Relaxed structures from a DFT study of an O vacancy in amorphous In-Ga-Zn oxide (In:Ga:Zn = 2:3:1)

They can include metastable forms and reference structures, such as a clean host or a free molecule. Learned potentials proposed many of the starting structures, and made any amorphous part.

A periodic cell (Ga36In24O101Zn12, charge +2), relaxed in HSE06:
173
Lattice="13.1329 0 0 0 13.1329 0 0 0 13.1329" pbc="T T T"
O 9.548 3.847 0.24
O 12.531 8.884 0.229
O 3.918 2.058 0.315
Ga 9.959 2.028 0.439
Ga 5.095 9.273 0.355
Ga 4.009 12.316 0.489
O 0.307 0.087 0.648
In 7.428 3.731 0.582
In 7.579 7.179 0.577
O 10.34 11.393 0.754
Ga 7.138 0.05 0.886
Ga 12.76 1.733 0.945
O 11.822 5.288 0.907
O 3.667 5.188 1.039
In 8.276 10.345 1.052
O 8.24 1.537 1.187
Zn 2.697 6.84 1.198
In 12.45 7.244 1.337
O 2.004 10.571 1.333
O 4.834 10.931 1.343
O 0.848 3.011 1.428
O 6.634 8.918 1.393
O 9.317 6.715 1.629
O 3.902 8.376 1.669
Ga 10.037 4.962 1.755
O 11.101 1.511 1.904
O 5.844 3.214 1.931
O 3.301 0.043 1.951
Ga 4.402 1.641 2.035
O 1.022 6.322 2.211
O 6.187 6.365 2.162
O 7.55 11.874 2.181
In 1.308 12.372 2.263
O 5.941 0.651 2.438
O 8.34 4.253 2.522
Zn 13.051 4.472 2.459
Ga 10.919 11.263 2.496
Ga 3.023 9.721 2.598
In 4.578 4.695 2.845
O 12.67 11.054 2.828
Zn 5.479 8.014 2.933
O 9.529 10.016 2.967
Zn 9.826 8.036 3.112
In 7.246 2.257 3.226
O 3.541 2.749 3.236
O 11.734 7.83 3.182
In 5.647 11.748 3.208
O 11.101 4.711 3.308
O 0.924 0.78 3.646
O 1.667 8.799 3.614
Ga 10.496 1.142 3.652
In 7.567 5.829 3.664
Ga 1.85 2.339 3.813
Ga 1.702 6.949 3.838
O 10.16 12.441 3.759
O 3.393 6.228 3.917
O 4.215 10.265 3.863
O 0.908 3.847 4.051
O 9.004 2.042 4.18
Ga 0.394 10.053 4.159
O 1.747 11.466 4.294
Ga 8.826 11.141 4.356
O 5.825 4.943 4.469
Zn 11.838 6.435 4.461
O 8.678 7.352 4.456
O 7.032 10.79 4.64
O 5.736 7.975 4.85
O 4.602 12.637 4.849
O 11.446 2.08 4.941
In 10.125 3.771 4.989
O 6.11 2.365 5.053
O 0.564 6.366 5.125
Ga 3.43 11.273 5.33
Ga 1.294 13.117 5.381
O 8.294 4.705 5.502
O 2.385 1.65 5.626
In 4.655 6.309 5.618
In 4.498 1.318 5.704
Ga 0.997 4.676 5.661
Ga 6.025 9.583 5.682
O 12.696 9.949 5.715
O 10.994 5.597 5.939
Ga 6.684 3.857 6.026
O 9.687 10.917 6.024
Zn 9.23 6.476 6.085
O 12.811 0.134 6.276
In 11.663 11.498 6.447
O 4.369 10.082 6.465
O 2.568 4.442 6.58
Ga 11.888 1.974 6.722
O 2.375 12.165 6.674
O 13.126 3.508 6.85
Zn 8.91 9.437 6.904
O 5.644 5.062 6.989
O 3.488 7.175 7.084
O 10.443 3.343 7.224
O 7.012 9.485 7.242
Zn 1.922 2.718 7.297
O 7.402 2.655 7.469
O 9.426 7.761 7.469
Ga 3.634 8.898 7.634
O 4.667 1.295 7.785
In 11.871 5.015 7.781
O 0.485 6.268 7.978
O 1.872 9.247 8.045
Zn 1.416 11.095 7.998
Ga 8.904 3.441 8.227
O 11.638 1.171 8.345
In 2.586 5.681 8.289
O 12.561 11.487 8.376
O 8.313 5.154 8.528
O 1.356 1.561 8.747
Ga 6.169 1.923 8.689
Ga 0.757 7.949 8.695
Ga 13.131 0.143 8.882
In 6.269 5.536 8.876
Ga 9.021 6.82 8.994
Ga 6.583 9.038 8.974
O 4.735 8.921 9.138
In 3.357 0.393 9.187
O 10.791 5.976 9.205
O 2.453 3.856 9.378
O 7.185 7.353 9.388
O 5.851 3.569 9.502
O 12.488 8.677 9.603
O 1.716 12.301 9.596
O 4.328 5.86 9.655
O 6.988 0.697 9.922
O 9.261 2.678 9.881
O 4.647 11.964 9.857
O 1.915 7.036 9.984
O 7.545 10.195 10.093
Zn 12.179 10.614 10.096
Ga 1.089 2.859 10.188
O 12.462 3.521 10.159
Ga 4.151 3.8 10.164
Ga 11.426 7.331 10.258
In 11.151 1.851 10.359
O 9.699 7.929 10.4
O 4.193 1.828 10.494
O 12.421 0.242 10.623
In 3.847 7.768 10.666
Ga 8.073 1.772 10.958
Ga 3.66 10.922 10.984
In 6.439 11.855 10.99
O 2.627 9.464 11.084
Ga 8.96 9.455 11.066
O 10.373 10.699 11.127
Ga 1.088 6.43 11.529
O 12.365 6.454 11.54
O 1.499 1.942 11.708
O 0.059 10.974 11.765
In 0.979 12.96 11.788
O 9.584 1.052 11.883
O 4.144 4.24 11.916
O 5.186 10.248 11.902
O 1.15 4.67 12.002
Ga 5.096 1.761 12.078
O 6.82 2.491 12.097
Zn 9.728 12.276 12.118
In 12.165 4.404 12.157
O 2.892 12.129 12.198
O 4.862 7.457 12.436
O 7.847 11.961 12.595
O 11.704 2.409 12.663
In 1.305 9.577 12.727
O 5.565 0.048 12.799
O 6.801 5.486 12.76
Ga 4.953 5.62 12.829
O 1.777 7.509 12.801
O 8.591 8.882 12.769
Zn 11.588 10.397 12.794
In 2.41 3.415 13.088

A periodic cell (Ga36In24O101Zn12, charge +2), relaxed in r2SCAN:
173
Lattice="13.1329 0 0 0 13.1329 0 0 0 13.1329" pbc="T T T"
O 12.415 8.893 0.145
O 3.998 2.071 0.356
Ga 5.071 9.2 0.379
Ga 9.928 1.966 0.487
In 7.326 3.555 0.485
O 9.42 3.792 0.46
In 7.596 7.074 0.609
Ga 3.845 12.081 0.561
O 0.276 0.027 0.707
O 10.335 11.482 0.79
O 11.804 5.259 0.875
Ga 7.072 13.066 0.905
Ga 12.744 1.675 1.038
O 3.721 5.092 1.047
In 8.305 10.274 1.139
O 8.2 1.441 1.174
Zn 2.785 6.776 1.161
In 12.637 7.193 1.159
O 2.145 10.596 1.311
O 4.942 10.869 1.346
O 6.635 8.814 1.402
O 0.879 2.948 1.479
O 3.918 8.308 1.743
Ga 10.147 4.864 1.858
O 9.188 6.485 1.883
Ga 4.354 1.493 2.049
O 11.051 1.551 1.988
O 3.247 13.085 1.997
O 6.072 3.206 2.067
O 1.07 6.207 2.213
O 6.276 6.257 2.219
O 7.544 11.8 2.261
O 5.917 0.579 2.42
In 1.224 12.282 2.42
Zn 0.01 4.462 2.456
O 12.786 10.686 2.509
Ga 11.05 11.241 2.488
Ga 2.951 9.617 2.656
In 4.722 4.645 2.853
Zn 5.551 7.942 2.958
O 9.563 10.169 3.026
O 11.874 7.962 3.128
O 8.778 3.835 3.207
In 5.523 11.719 3.235
In 7.42 1.991 3.295
O 3.647 2.64 3.322
Zn 9.898 8.194 3.251
O 11.325 4.843 3.356
O 0.802 0.858 3.646
O 1.593 8.667 3.564
Ga 10.543 0.935 3.702
In 7.727 5.751 3.68
Ga 1.86 2.332 3.763
Ga 1.801 6.823 3.823
Ga 13.027 9.42 3.847
O 3.488 6.147 3.913
O 4.054 10.304 3.903
O 11.226 12.393 3.931
O 8.758 0.416 3.984
O 1 3.878 4.054
Ga 8.567 11.598 4.224
Zn 11.942 6.502 4.431
O 5.924 4.95 4.528
O 8.709 7.424 4.461
O 1.664 11.636 4.489
O 6.89 10.853 4.638
O 5.702 8.026 4.868
O 4.526 12.705 4.854
O 10.965 2.141 5.018
In 10.124 4.055 4.991
O 6.292 2.35 5.071
O 0.628 6.372 5.141
Ga 3.328 11.367 5.381
Ga 1.271 0.093 5.452
O 12.39 9.779 5.47
In 4.508 1.456 5.569
O 2.362 1.702 5.622
Ga 1.034 4.666 5.685
O 8.318 4.902 5.708
In 4.708 6.316 5.653
Ga 5.946 9.654 5.697
O 9.533 11.143 5.838
O 11.009 5.819 5.938
In 11.618 11.571 5.986
Ga 6.729 3.915 6.059
Zn 9.236 6.699 6.162
O 12.778 0.297 6.38
O 4.291 10.159 6.482
O 2.576 4.423 6.633
Ga 11.704 2.122 6.728
O 13.071 3.525 6.812
Zn 8.868 9.646 6.771
O 2.408 12.323 6.895
O 5.604 5.032 7.052
O 3.453 7.18 7.057
O 6.976 9.579 7.228
Zn 1.899 2.697 7.331
O 10.433 3.558 7.261
O 7.473 2.726 7.478
O 9.347 7.988 7.53
Ga 3.58 8.91 7.598
O 4.699 1.355 7.675
In 11.896 5.139 7.764
O 0.527 6.289 8.015
O 1.821 9.259 8.025
Zn 1.368 11.114 8.074
O 12.532 11.493 8.237
O 11.352 1.259 8.306
Ga 8.915 3.552 8.305
In 2.63 5.679 8.346
Ga 12.85 0.197 8.561
Ga 6.214 1.906 8.61
O 1.262 1.404 8.684
O 8.283 5.222 8.687
Ga 0.761 7.969 8.767
In 3.4 0.204 8.883
Ga 6.564 9.083 8.942
In 6.224 5.537 8.954
Ga 8.977 6.927 9.011
O 4.706 8.964 9.081
O 10.779 6.09 9.159
O 2.411 3.74 9.336
O 7.13 7.405 9.411
O 5.8 3.512 9.488
O 4.311 5.922 9.7
O 12.488 8.723 9.659
O 1.987 12.022 9.746
O 6.979 0.669 9.819
O 4.678 11.883 9.832
O 9.232 2.749 9.956
O 1.931 7.052 10.039
Zn 12.143 10.691 10.029
Ga 1.061 2.687 10.131
Ga 4.097 3.562 10.137
O 12.475 3.46 10.174
O 7.51 10.152 10.168
Ga 11.417 7.373 10.302
O 12.454 0.241 10.442
In 11.098 1.826 10.399
O 4.081 1.655 10.454
O 9.673 7.914 10.484
In 3.909 7.877 10.677
Ga 3.349 11.02 10.794
Ga 8.022 1.707 10.892
O 2.515 9.427 11.107
Ga 8.936 9.441 11.133
O 10.326 10.719 11.132
In 6.296 11.663 11.117
O 12.373 6.431 11.538
Ga 1.109 6.453 11.56
O 1.442 1.934 11.745
O 13.12 11.02 11.742
O 4.067 4.165 11.844
In 0.926 12.966 11.764
O 9.539 1.027 11.883
O 5.008 10.07 11.879
Ga 5.002 1.531 12.029
O 6.721 2.333 12.047
In 12.233 4.351 12.141
O 1.179 4.719 12.119
Zn 9.643 12.258 12.137
O 2.812 12.115 12.229
O 4.748 7.352 12.499
O 11.662 2.375 12.731
O 6.779 5.394 12.738
Ga 4.92 5.515 12.735
O 7.797 11.845 12.663
In 1.233 9.632 12.751
Zn 11.534 10.463 12.789
O 5.481 13.022 12.815
O 8.675 8.799 12.862
O 1.553 7.502 13.001
In 2.424 3.374 13.102

A periodic cell (Ga36In24O101Zn12, charge +2), relaxed in HSE06:
173
Lattice="13.1329 0 0 0 13.1329 0 0 0 13.1329" pbc="T T T"
O 12.428 8.887 0.157
O 4.015 2.095 0.357
Ga 5.056 9.205 0.384
Ga 9.918 1.97 0.492
In 7.33 3.573 0.486
O 9.412 3.791 0.482
Ga 3.869 12.105 0.539
In 7.598 7.084 0.625
O 0.272 0.039 0.712
O 10.33 11.459 0.786
O 11.804 5.296 0.856
Ga 7.069 13.078 0.909
Ga 12.729 1.682 1.031
O 3.736 5.108 1.057
In 8.293 10.284 1.134
O 8.194 1.444 1.173
Zn 2.778 6.778 1.154
In 12.645 7.203 1.179
O 2.109 10.577 1.319
O 0.844 2.976 1.42
O 6.627 8.821 1.384
O 4.91 10.872 1.356
O 3.912 8.313 1.741
Ga 10.164 4.888 1.835
O 9.19 6.486 1.864
Ga 4.337 1.489 2.045
O 11.039 1.539 1.986
O 3.235 13.094 1.964
O 6.099 3.235 2.072
O 1.068 6.224 2.229
O 6.293 6.272 2.234
O 7.517 11.799 2.24
O 5.905 0.59 2.423
In 1.229 12.286 2.406
Zn 0.033 4.459 2.459
O 12.767 10.709 2.53
Ga 11.032 11.244 2.487
Ga 2.949 9.626 2.652
In 4.725 4.647 2.855
Zn 5.552 7.948 2.959
O 9.54 10.184 3.029
O 11.873 7.973 3.137
O 8.768 3.824 3.228
Zn 9.892 8.211 3.25
In 5.53 11.716 3.228
In 7.397 2.002 3.298
O 3.643 2.661 3.286
O 11.325 4.829 3.335
O 1.596 8.673 3.576
O 0.846 0.853 3.65
Ga 10.514 0.944 3.699
In 7.73 5.727 3.673
Ga 1.903 2.319 3.817
Ga 1.811 6.835 3.835
O 3.492 6.151 3.927
Ga 13.034 9.437 3.85
O 4.067 10.299 3.894
O 11.167 12.395 3.93
O 8.73 0.421 3.979
O 1.012 3.852 4.057
Ga 8.575 11.61 4.255
Zn 11.953 6.486 4.41
O 8.717 7.389 4.434
O 5.925 4.954 4.522
O 1.678 11.626 4.453
O 6.895 10.868 4.643
O 4.533 12.687 4.845
O 5.712 8.04 4.875
O 10.938 2.139 5.024
In 10.116 4.052 4.975
O 6.271 2.353 5.079
O 0.631 6.351 5.132
Ga 1.281 0.066 5.446
Ga 3.327 11.35 5.365
O 12.398 9.813 5.467
In 4.544 1.397 5.622
O 2.404 1.68 5.631
In 4.729 6.333 5.645
Ga 1.035 4.652 5.678
O 8.321 4.89 5.708
Ga 5.948 9.668 5.702
O 11.003 5.808 5.91
O 9.539 11.158 5.865
In 11.616 11.589 5.973
Ga 6.73 3.918 6.056
Zn 9.236 6.702 6.143
O 12.778 0.28 6.359
O 4.281 10.137 6.471
O 2.555 4.407 6.648
Ga 11.692 2.128 6.728
O 13.058 3.525 6.798
Zn 8.856 9.673 6.815
O 2.402 12.301 6.855
O 5.62 5.053 7.035
O 3.464 7.165 7.056
O 6.961 9.612 7.246
Zn 1.892 2.681 7.33
O 10.435 3.563 7.264
O 7.47 2.735 7.483
O 9.318 7.985 7.52
Ga 3.576 8.895 7.595
O 4.72 1.313 7.706
In 11.889 5.155 7.724
O 0.522 6.286 8.007
O 1.822 9.246 8.025
Zn 1.387 11.114 8.064
O 11.37 1.261 8.305
Ga 8.918 3.556 8.307
In 2.617 5.67 8.335
O 12.556 11.505 8.256
Ga 12.859 0.199 8.574
Ga 6.227 1.914 8.625
O 1.27 1.397 8.688
O 8.273 5.212 8.716
Ga 0.756 7.962 8.76
In 3.435 0.209 8.947
In 6.215 5.534 8.939
Ga 6.549 9.08 8.948
Ga 8.962 6.923 9.001
O 10.773 6.099 9.111
O 4.692 8.951 9.088
O 2.407 3.74 9.347
O 7.113 7.397 9.382
O 5.782 3.522 9.473
O 12.478 8.703 9.648
O 4.297 5.907 9.679
O 2.029 12.013 9.733
O 6.995 0.689 9.826
O 9.249 2.737 9.948
O 4.699 11.882 9.867
O 1.92 7.044 10.033
Zn 12.151 10.673 10.025
Ga 1.066 2.674 10.135
Ga 4.092 3.588 10.143
O 12.487 3.439 10.208
O 7.502 10.129 10.184
Ga 11.406 7.35 10.28
In 11.107 1.831 10.398
O 12.472 0.264 10.453
O 4.098 1.673 10.469
O 9.664 7.893 10.481
In 3.884 7.85 10.661
Ga 3.361 11.007 10.811
Ga 8.042 1.711 10.899
O 2.529 9.415 11.128
Ga 8.938 9.421 11.137
O 10.321 10.704 11.131
In 6.304 11.642 11.137
O 12.371 6.4 11.496
Ga 1.096 6.449 11.555
O 1.464 1.918 11.741
O 13.126 11.014 11.742
In 0.921 12.961 11.782
O 9.548 1.025 11.886
O 4.071 4.179 11.852
O 5.003 10.1 11.905
Ga 5.026 1.558 12.037
O 6.742 2.354 12.047
O 1.191 4.721 12.122
Zn 9.639 12.249 12.139
In 12.26 4.343 12.158
O 2.8 12.102 12.234
O 4.724 7.357 12.478
O 11.645 2.39 12.74
Ga 4.92 5.528 12.746
O 7.791 11.855 12.659
O 6.775 5.414 12.763
In 1.234 9.626 12.751
Zn 11.532 10.441 12.78
O 5.485 13.042 12.821
O 8.669 8.806 12.87
O 1.536 7.493 12.996
In 2.425 3.364 13.09

A periodic cell (Ga36In24O101Zn12, charge +2), relaxed in r2SCAN:
173
Lattice="13.1329 0 0 0 13.1329 0 0 0 13.1329" pbc="T T T"
O 9.629 3.893 0.194
O 3.915 2.038 0.274
Ga 10.011 2.046 0.396
Ga 5.07 9.318 0.374
In 7.475 3.746 0.535
O 12.458 9.077 0.473
Ga 4.016 12.339 0.478
O 0.309 0.028 0.627
In 7.609 7.204 0.581
O 10.334 11.483 0.681
Ga 7.173 0.068 0.888
O 11.884 5.299 0.934
Ga 12.81 1.69 0.963
O 3.665 5.193 1.02
In 8.275 10.371 1.014
O 8.279 1.577 1.157
Zn 2.741 6.872 1.18
In 12.623 7.254 1.234
O 4.961 11.009 1.298
O 6.633 8.941 1.386
O 2.037 10.548 1.369
O 0.941 2.933 1.526
O 9.421 6.799 1.607
Ga 10.075 5.018 1.748
O 3.879 8.418 1.694
O 11.129 1.543 1.885
O 5.868 3.227 1.883
O 3.329 0.054 1.96
Ga 4.425 1.651 1.998
O 6.223 6.393 2.156
O 1.062 6.27 2.25
O 7.671 11.913 2.264
In 1.308 12.319 2.283
O 5.981 0.659 2.388
Zn 13.063 4.497 2.448
Ga 10.941 11.316 2.398
O 8.38 4.318 2.476
Ga 2.939 9.7 2.718
In 4.611 4.698 2.824
Zn 5.473 8.042 2.923
O 9.574 10.017 2.861
O 12.639 10.988 2.885
Zn 9.947 8.086 3.074
In 7.285 2.286 3.191
O 3.552 2.744 3.217
In 5.639 11.764 3.194
O 11.118 4.845 3.341
O 11.95 8.035 3.34
O 0.794 0.816 3.522
Ga 10.539 1.172 3.627
Ga 1.766 2.358 3.555
In 7.607 5.891 3.68
O 1.611 8.741 3.673
O 10.216 12.466 3.723
O 3.451 6.233 3.9
Ga 1.746 6.884 3.869
O 4.252 10.227 3.863
O 0.902 3.873 4.023
Ga 13.062 9.537 3.975
O 9.04 2.074 4.163
Ga 8.749 11.194 4.152
O 1.883 11.587 4.228
O 5.872 4.945 4.45
O 8.84 7.361 4.441
Zn 11.873 6.43 4.495
O 7.001 10.745 4.57
O 5.799 7.939 4.832
O 11.496 2.143 4.884
O 4.678 12.639 4.883
O 6.131 2.366 4.999
In 10.158 3.8 5.007
O 0.596 6.358 5.175
Ga 3.428 11.326 5.316
Ga 1.285 13.115 5.256
O 2.336 1.623 5.513
O 8.313 4.735 5.503
In 4.446 1.385 5.597
In 4.681 6.301 5.622
Ga 5.971 9.587 5.635
Ga 0.997 4.633 5.662
O 12.835 10.062 5.72
O 9.629 10.868 5.835
Ga 6.694 3.85 5.995
O 11.053 5.59 5.999
O 12.764 0.125 6.109
Zn 9.295 6.47 6.106
In 11.528 11.578 6.264
O 4.329 10.085 6.444
O 2.594 4.402 6.556
Ga 11.942 1.924 6.661
O 2.283 12.132 6.686
O 0.013 3.467 6.841
Zn 8.856 9.411 6.753
O 5.62 5.014 6.98
O 3.488 7.174 7.073
Zn 1.948 2.647 7.208
O 10.45 3.301 7.222
O 6.982 9.489 7.19
Zn 1.013 10.733 7.19
O 7.385 2.642 7.434
O 9.426 7.796 7.45
Ga 3.588 8.915 7.62
O 4.622 1.303 7.712
In 11.895 4.919 7.873
O 0.492 6.213 8.036
O 1.813 9.2 8.023
Ga 8.885 3.438 8.183
O 12.517 11.433 8.221
O 11.702 1.101 8.275
In 2.597 5.655 8.272
O 8.305 5.162 8.48
Ga 6.124 1.902 8.644
O 1.363 1.537 8.673
Ga 0.758 7.899 8.752
Ga 0.057 0.014 8.855
In 6.262 5.527 8.861
Ga 6.562 9.062 8.928
Ga 8.999 6.836 8.963
In 3.297 0.309 9.072
O 4.708 8.95 9.114
O 10.76 5.966 9.213
O 2.436 3.86 9.393
O 7.16 7.371 9.355
O 5.85 3.55 9.483
O 4.328 5.858 9.639
O 12.477 8.662 9.613
O 1.651 12.337 9.717
O 9.255 2.681 9.835
O 4.596 11.93 9.836
O 6.965 0.688 9.892
Zn 12.219 10.623 9.997
Ga 1.076 2.809 10.115
O 12.449 3.529 10.077
Ga 4.14 3.746 10.137
O 1.916 7.02 10.052
O 7.505 10.22 10.065
In 11.148 1.808 10.249
Ga 11.387 7.334 10.253
O 4.177 1.786 10.436
O 9.662 7.938 10.379
O 12.354 0.172 10.578
In 3.885 7.765 10.64
Ga 8.059 1.778 10.912
Ga 8.929 9.479 11.017
Ga 3.59 10.897 10.962
In 6.385 11.86 10.997
O 10.343 10.721 11.058
O 2.602 9.399 11.152
Ga 1.051 6.44 11.566
O 12.309 6.48 11.579
O 1.455 1.965 11.689
O 0.017 10.94 11.708
In 0.968 12.954 11.74
O 9.585 1.082 11.844
O 4.159 4.213 11.892
O 5.151 10.207 11.871
Ga 5.094 1.759 12.021
Zn 9.725 12.31 12.046
O 6.821 2.508 12.061
In 12.104 4.393 12.13
O 1.1 4.696 12.076
O 2.857 12.059 12.243
O 4.765 7.43 12.476
O 7.843 11.974 12.611
O 11.769 2.387 12.661
O 6.821 5.513 12.728
O 8.589 8.899 12.731
Zn 11.523 10.411 12.692
O 5.574 0.059 12.751
Ga 4.964 5.598 12.805
In 1.261 9.636 12.77
O 1.476 7.508 12.99
In 2.414 3.414 13.057

A periodic cell (Ga36In24O101Zn12, charge +2), relaxed in HSE06:
173
Lattice="13.1329 0 0 0 13.1329 0 0 0 13.1329" pbc="T T T"
O 9.616 3.885 0.211
O 3.945 2.084 0.285
Ga 9.995 2.045 0.397
O 12.459 9.034 0.429
Ga 5.06 9.32 0.378
Ga 4.019 12.349 0.471
O 0.305 0.042 0.623
In 7.48 3.759 0.555
In 7.616 7.211 0.603
O 10.319 11.458 0.681
Ga 7.16 0.072 0.882
Ga 12.792 1.7 0.949
O 11.884 5.315 0.918
O 3.692 5.214 1.04
In 8.259 10.377 1.003
O 8.263 1.572 1.156
Zn 2.741 6.875 1.171
In 12.624 7.248 1.247
O 4.92 11.007 1.31
O 0.896 2.97 1.446
O 6.627 8.951 1.37
O 2.006 10.545 1.353
O 9.44 6.809 1.58
Ga 10.083 5.027 1.738
O 3.871 8.428 1.693
O 3.311 0.075 1.929
O 11.114 1.526 1.879
O 5.888 3.244 1.905
Ga 4.412 1.652 2.004
O 6.246 6.423 2.177
O 7.621 11.906 2.217
O 1.062 6.28 2.257
In 1.308 12.333 2.259
O 5.963 0.666 2.405
Zn 13.097 4.476 2.433
Ga 10.91 11.321 2.403
O 8.396 4.341 2.476
Ga 2.927 9.719 2.702
In 4.61 4.7 2.835
Zn 5.472 8.059 2.929
O 9.55 10.027 2.879
O 12.609 10.993 2.871
Zn 9.939 8.089 3.055
In 7.253 2.274 3.202
O 3.556 2.764 3.202
In 5.644 11.757 3.186
O 11.132 4.83 3.325
O 11.946 8.039 3.325
O 0.843 0.817 3.532
Ga 10.502 1.176 3.616
Ga 1.834 2.332 3.693
In 7.607 5.873 3.68
O 1.604 8.747 3.661
O 10.166 12.472 3.711
O 4.256 10.221 3.846
O 3.454 6.235 3.921
Ga 1.755 6.895 3.869
O 0.924 3.848 4.03
Ga 13.057 9.549 3.955
O 9.014 2.091 4.142
Ga 8.768 11.178 4.203
O 1.888 11.562 4.17
O 5.872 4.95 4.449
O 8.842 7.337 4.411
Zn 11.885 6.413 4.463
O 7.011 10.77 4.585
O 5.805 7.963 4.845
O 11.448 2.131 4.891
O 4.677 12.614 4.878
O 6.111 2.368 5.022
In 10.148 3.805 4.989
O 0.599 6.347 5.158
Ga 1.279 13.072 5.238
Ga 3.422 11.298 5.285
O 2.381 1.593 5.527
O 8.315 4.727 5.507
In 4.706 6.323 5.617
Ga 5.98 9.606 5.649
In 4.494 1.318 5.668
Ga 1.004 4.634 5.657
O 12.819 10.07 5.7
O 9.649 10.889 5.88
Ga 6.696 3.853 6.001
O 11.046 5.591 5.971
O 12.755 0.122 6.08
Zn 9.303 6.49 6.082
In 11.547 11.583 6.294
O 4.32 10.067 6.431
O 2.579 4.389 6.569
O 2.255 12.083 6.622
Ga 11.929 1.93 6.657
O 0.003 3.468 6.823
Zn 8.854 9.448 6.818
O 5.645 5.042 6.97
O 3.501 7.16 7.073
Zn 1.94 2.641 7.208
O 10.451 3.313 7.22
O 6.976 9.532 7.212
Zn 1.006 10.698 7.176
O 7.386 2.648 7.447
O 9.4 7.798 7.446
Ga 3.589 8.9 7.615
O 4.638 1.272 7.759
In 11.891 4.941 7.824
O 0.501 6.203 8.026
O 1.813 9.173 8.009
Ga 8.893 3.438 8.19
O 12.537 11.439 8.227
O 11.722 1.1 8.268
In 2.6 5.648 8.265
O 8.3 5.148 8.526
O 1.38 1.543 8.68
Ga 6.139 1.909 8.666
Ga 0.756 7.884 8.749
Ga 0.077 0.021 8.863
In 6.258 5.526 8.856
Ga 6.552 9.06 8.937
Ga 8.992 6.83 8.956
O 4.699 8.941 9.115
In 3.318 0.348 9.171
O 10.767 5.977 9.164
O 7.151 7.367 9.332
O 2.442 3.866 9.399
O 5.833 3.561 9.475
O 4.326 5.864 9.628
O 12.471 8.643 9.601
O 1.668 12.361 9.724
O 9.27 2.651 9.826
O 6.969 0.699 9.911
O 4.604 11.938 9.865
O 1.914 7.021 10.046
Zn 12.219 10.608 9.998
Ga 1.083 2.814 10.119
O 12.457 3.506 10.103
O 7.503 10.203 10.076
In 11.161 1.807 10.243
Ga 4.139 3.775 10.153
Ga 11.383 7.314 10.24
O 9.659 7.917 10.379
O 4.192 1.814 10.473
O 12.366 0.181 10.573
In 3.873 7.76 10.635
Ga 8.075 1.777 10.925
Ga 8.931 9.46 11.023
Ga 3.598 10.898 10.985
In 6.391 11.851 10.998
O 10.341 10.703 11.057
O 2.612 9.402 11.166
O 12.315 6.442 11.537
Ga 1.05 6.431 11.556
O 1.472 1.95 11.676
O 0.019 10.936 11.711
In 0.962 12.948 11.745
O 9.587 1.072 11.85
O 4.144 4.248 11.899
O 5.154 10.227 11.89
Ga 5.122 1.78 12.044
Zn 9.714 12.296 12.045
O 6.841 2.531 12.065
In 12.141 4.378 12.142
O 1.118 4.689 12.057
O 2.863 12.08 12.236
O 4.75 7.436 12.462
O 7.833 11.976 12.59
O 11.746 2.392 12.658
O 8.583 8.902 12.737
Zn 11.522 10.399 12.699
O 5.578 0.075 12.769
O 6.818 5.527 12.765
Ga 4.965 5.614 12.818
In 1.25 9.618 12.762
In 2.405 3.396 13.047
O 1.476 7.496 12.976
